Relaxed structures from a DFT study of Si on Hf's site in HfO2 (P21/c)

They can include metastable forms and reference structures, such as a clean host or a free molecule. Learned potentials proposed many of the starting structures, and made any amorphous part.

A periodic cell (Hf47O96Si, charge -1, net moment 1 μB), relaxed in HSE06:
144
Lattice="-4.2489 10.3633 -5.2169 4.2489 10.3633 5.2169 11.0918 -5.1816 -5.2374" pbc="T T T"
Hf 7.742 5.395 -8.929
O 6.158 6.511 -7.96
O 6.637 3.843 -7.739
O 6.623 9.027 -7.723
O 8.485 0.874 -7.047
O 8.462 6.047 -7.04
O 3.36 6.065 -7.04
O 8.494 11.243 -7.047
Hf 5.083 4.972 -6.762
Hf 5.076 10.151 -6.757
Hf 7.323 2.385 -6.332
Hf 2.184 7.562 -6.308
Hf 7.299 7.555 -6.314
O 9.009 -1.705 -6.031
O 3.898 3.473 -6.033
O 9.031 3.474 -6.036
O -1.203 8.643 -6.035
O 8.992 8.637 -6.037
O 3.888 8.663 -6.014
O 10.837 -3.92 -5.359
O 10.847 1.248 -5.356
O 5.743 1.263 -5.362
O 0.643 11.628 -5.386
O 10.846 11.67 -5.373
O 0.627 6.436 -5.342
O 5.711 6.443 -5.346
O 5.741 11.621 -5.349
O 10.726 6.325 -5.214
O 6.219 3.934 -5.133
O 1.091 9.117 -5.108
O 6.199 9.113 -5.111
O 8.049 1.717 -4.441
O 2.929 6.913 -4.423
O 8.011 6.922 -4.419
O -2.192 12.074 -4.425
O 2.932 12.077 -4.431
O 8.05 12.084 -4.44
Hf 9.763 -2.378 -4.152
Hf 4.658 2.81 -4.158
Hf 9.762 2.813 -4.167
Hf 9.804 7.974 -4.191
Hf 9.772 13.172 -4.163
Hf -0.483 7.997 -4.128
Hf 4.642 8.005 -4.133
Hf -0.438 13.166 -4.101
Hf 4.644 13.161 -4.148
Hf 6.869 0.217 -3.721
Hf 11.993 0.21 -3.699
Hf 1.765 5.416 -3.696
Hf 6.873 5.408 -3.716
Hf 11.927 5.385 -3.722
Hf 1.709 10.602 -3.712
Hf 6.89 10.573 -3.711
Hf 11.965 10.579 -3.736
Hf 6.868 15.754 -3.707
O 8.572 -0.885 -3.424
O 3.47 4.307 -3.425
O 8.585 4.31 -3.42
O -1.681 9.446 -3.405
O 3.457 9.501 -3.383
O 8.58 9.482 -3.413
O 3.486 14.682 -3.429
O 8.577 14.669 -3.423
O 0.087 11.569 -2.869
O 5.306 1.331 -2.758
O 10.418 11.696 -2.753
O 10.413 1.341 -2.739
O 0.186 6.512 -2.729
O 5.303 6.52 -2.733
O 10.409 6.523 -2.682
O 5.308 11.692 -2.732
O 5.287 16.866 -2.72
O 0.609 14.304 -2.633
O 5.779 -1.343 -2.507
O 5.782 3.842 -2.533
O 0.684 3.857 -2.488
O 10.902 3.86 -2.521
O 0.681 9.02 -2.497
O 5.786 9.027 -2.497
O 10.906 9.027 -2.497
O 5.784 14.207 -2.5
O 12.758 6.117 -1.895
O 2.506 0.878 -1.818
O 7.613 0.871 -1.837
O 7.602 6.035 -1.806
O 2.509 6.06 -1.823
O 7.617 11.239 -1.819
O 2.509 11.296 -1.788
O 2.489 16.382 -1.794
Hf 9.337 10.137 -1.551
Hf 4.215 15.345 -1.552
Hf 4.22 -0.213 -1.536
Hf -0.904 4.969 -1.52
Hf 4.222 4.957 -1.536
Hf 9.328 4.967 -1.532
Hf 4.248 10.125 -1.527
Hf -0.857 10.213 -1.517
Hf -0.854 15.272 -1.524
Hf 1.341 2.378 -1.06
Hf 6.44 2.379 -1.115
Hf 11.561 2.363 -1.111
Hf 6.442 7.541 -1.082
Hf 1.318 7.558 -1.09
Hf 11.542 7.56 -1.1
Hf 6.443 12.733 -1.102
Hf 1.316 17.923 -1.1
Si 1.883 12.57 -0.915
O 8.166 3.449 -0.82
O 3.04 3.477 -0.791
O 13.246 3.501 -0.818
O 8.153 8.641 -0.812
O 3.042 8.655 -0.808
O 3.099 13.712 -0.839
O 4.864 6.427 -0.121
O 9.976 6.436 -0.105
O 4.883 11.613 -0.115
O 0.226 3.922 0.113
O 5.378 3.914 0.054
O 10.463 3.926 0.099
O 0.275 9.061 0.113
O 5.355 9.103 0.103
O 10.457 9.105 0.101
O 5.335 14.294 0.118
O 0.236 19.48 0.1
O 0.142 14.386 0.165
O 2.118 12.045 0.678
O 2.081 6.881 0.789
O 7.17 6.916 0.805
O 12.3 6.881 0.771
O 7.18 12.091 0.79
O 2.075 17.248 0.78
Hf 3.777 7.993 1.085
Hf 8.886 7.98 1.073
Hf 3.857 13.188 1.137
Hf 5.969 5.358 1.52
Hf 6.014 10.577 1.518
O 2.529 4.242 1.83
O 2.599 9.495 1.797
O 7.727 9.502 1.789
O 2.612 14.644 1.788
O 4.446 6.56 2.492
O 4.45 11.713 2.494
O 4.919 9.06 2.714
Hf 3.342 10.158 3.681
